Relaxed structures: LaMn2BSi2

In LaMn2BSi2, one Si atom in 8 was replaced by Al, Ga or Sn. All runs used one cell of 24 atoms, in which the atoms and the lattice relaxed.

LaMn2BSi2 (P4/mmm), spin-polarized, relaxed in r2SCAN:
{"group": "P4/mmm", "cell": {"a": 3.992, "c": 5.505}, "sites": [["B", "1b", 0, 0, 0.5], ["La", "1a", 0, 0, 0], ["Mn", "2e", 0, 0.5, 0.5], ["Si", "2h", 0.5, 0.5, 0.2513]]}

Al substituting for Si in LaMn2BSi2 (P4/mmm), 1 in 8, spin-polarized, relaxed in r2SCAN:
{"group": "I4mm", "cell": {"a": 7.994, "c": 11.123}, "sites": [["Al", "2a", 0, 0, 0.1273], ["B", "8c", 0.2489, 0.2489, 0.0026], ["La", "8c", 0.2471, 0.2471, 0.7514], ["Mn", "8d", 0, 0.2497, 0.4994], ["Mn", "8d", 0, 0.2542, 0.9968], ["Si", "2a", 0, 0, 0.3746], ["Si", "2a", 0, 0, 0.6194], ["Si", "2a", 0, 0, 0.8813], ["Si", "4b", 0, 0.5, 0.122], ["Si", "4b", 0, 0.5, 0.3765]]}

Al substituting for Si in LaMn2BSi2 (P4/mmm), 1 in 8, spin-polarized, relaxed in PBEsol:
{"group": "I4mm", "cell": {"a": 7.941, "c": 10.87}, "sites": [["Al", "2a", 0, 0, 0.1273], ["B", "8c", 0.2489, 0.2489, 0.0029], ["La", "8c", 0.2474, 0.2474, 0.7517], ["Mn", "8d", 0, 0.25, 0.5], ["Mn", "8d", 0, 0.2542, 0.9954], ["Si", "2a", 0, 0, 0.376], ["Si", "2a", 0, 0, 0.622], ["Si", "2a", 0, 0, 0.8787], ["Si", "4b", 0, 0.5, 0.1234], ["Si", "4b", 0, 0.5, 0.3746]]}

Al substituting for Si in LaMn2BSi2 (P4/mmm), 1 in 8, spin-polarized, relaxed in r2SCAN+rVV10 (doubtful):
{"group": "I4mm", "cell": {"a": 8.251, "c": 11.08}, "sites": [["Al", "2a", 0, 0, 0.1312], ["B", "8c", 0.2487, 0.2487, 0.0018], ["La", "8c", 0.2481, 0.2481, 0.7511], ["Mn", "8d", 0, 0.2493, 0.501], ["Mn", "8d", 0, 0.2576, 0.9966], ["Si", "2a", 0, 0, 0.3652], ["Si", "2a", 0, 0, 0.6365], ["Si", "2a", 0, 0, 0.8693], ["Si", "4b", 0, 0.5, 0.1355], ["Si", "4b", 0, 0.5, 0.3623]]}

Ga substituting for Si in LaMn2BSi2 (P4/mmm), 1 in 8, spin-polarized, relaxed in r2SCAN:
{"group": "I4mm", "cell": {"a": 7.993, "c": 11.105}, "sites": [["B", "8c", 0.2491, 0.2491, 0.0014], ["Ga", "2a", 0, 0, 0.1311], ["La", "8c", 0.2483, 0.2483, 0.7507], ["Mn", "8d", 0, 0.2498, 0.4997], ["Mn", "8d", 0, 0.2534, 0.9966], ["Si", "2a", 0, 0, 0.3777], ["Si", "2a", 0, 0, 0.6218], ["Si", "2a", 0, 0, 0.8788], ["Si", "4b", 0, 0.5, 0.1221], ["Si", "4b", 0, 0.5, 0.3763]]}

Ga substituting for Si in LaMn2BSi2 (P4/mmm), 1 in 8, spin-polarized, relaxed in PBEsol:
{"group": "I4mm", "cell": {"a": 7.939, "c": 10.848}, "sites": [["B", "8c", 0.2491, 0.2491, 0.0017], ["Ga", "2a", 0, 0, 0.1312], ["La", "8c", 0.2486, 0.2486, 0.7509], ["Mn", "8d", 0, 0.25, 0.5002], ["Mn", "8d", 0, 0.2532, 0.9958], ["Si", "2a", 0, 0, 0.3781], ["Si", "2a", 0, 0, 0.6236], ["Si", "2a", 0, 0, 0.8767], ["Si", "4b", 0, 0.5, 0.1231], ["Si", "4b", 0, 0.5, 0.3748]]}

Ga substituting for Si in LaMn2BSi2 (P4/mmm), 1 in 8, spin-polarized, relaxed in r2SCAN+rVV10 (doubtful):
{"group": "I4mm", "cell": {"a": 8.248, "c": 11.065}, "sites": [["B", "8c", 0.2493, 0.2493, 0.001], ["Ga", "2a", 0, 0, 0.1345], ["La", "8c", 0.2491, 0.2491, 0.7506], ["Mn", "8d", 0, 0.2499, 0.5008], ["Mn", "8d", 0, 0.2549, 0.9973], ["Si", "2a", 0, 0, 0.3674], ["Si", "2a", 0, 0, 0.6365], ["Si", "2a", 0, 0, 0.8658], ["Si", "4b", 0, 0.5, 0.1355], ["Si", "4b", 0, 0.5, 0.3629]]}

Sn substituting for Si in LaMn2BSi2 (P4/mmm), 1 in 8, spin-polarized, relaxed in r2SCAN:
{"group": "I4mm", "cell": {"a": 8.033, "c": 11.179}, "sites": [["B", "8c", 0.2496, 0.2496, 0.0012], ["La", "8c", 0.2446, 0.2446, 0.7516], ["Mn", "8d", 0, 0.2505, 0.5002], ["Mn", "8d", 0, 0.2553, 0.9936], ["Si", "2a", 0, 0, 0.384], ["Si", "2a", 0, 0, 0.6223], ["Si", "2a", 0, 0, 0.8763], ["Si", "4b", 0, 0.5, 0.1216], ["Si", "4b", 0, 0.5, 0.3743], ["Sn", "2a", 0, 0, 0.1393]]}

Sn substituting for Si in LaMn2BSi2 (P4/mmm), 1 in 8, spin-polarized, relaxed in PBEsol:
{"group": "I4mm", "cell": {"a": 7.972, "c": 10.948}, "sites": [["B", "8c", 0.2494, 0.2494, 0.0023], ["La", "8c", 0.2446, 0.2446, 0.7522], ["Mn", "8d", 0, 0.2504, 0.5005], ["Mn", "8d", 0, 0.2548, 0.9923], ["Si", "2a", 0, 0, 0.3849], ["Si", "2a", 0, 0, 0.6227], ["Si", "2a", 0, 0, 0.8754], ["Si", "4b", 0, 0.5, 0.1216], ["Si", "4b", 0, 0.5, 0.3735], ["Sn", "2a", 0, 0, 0.138]]}

Sn substituting for Si in LaMn2BSi2 (P4/mmm), 1 in 8, spin-polarized, relaxed in r2SCAN+rVV10 (doubtful):
{"group": "I4mm", "cell": {"a": 8.283, "c": 11.166}, "sites": [["B", "8c", 0.2498, 0.2498, 0.0004], ["La", "8c", 0.2466, 0.2466, 0.7512], ["Mn", "8d", 0, 0.2523, 0.5022], ["Mn", "8d", 0, 0.2602, 0.9938], ["Si", "2a", 0, 0, 0.3795], ["Si", "2a", 0, 0, 0.6352], ["Si", "2a", 0, 0, 0.8643], ["Si", "4b", 0, 0.5, 0.1361], ["Si", "4b", 0, 0.5, 0.3601], ["Sn", "2a", 0, 0, 0.1384]]}
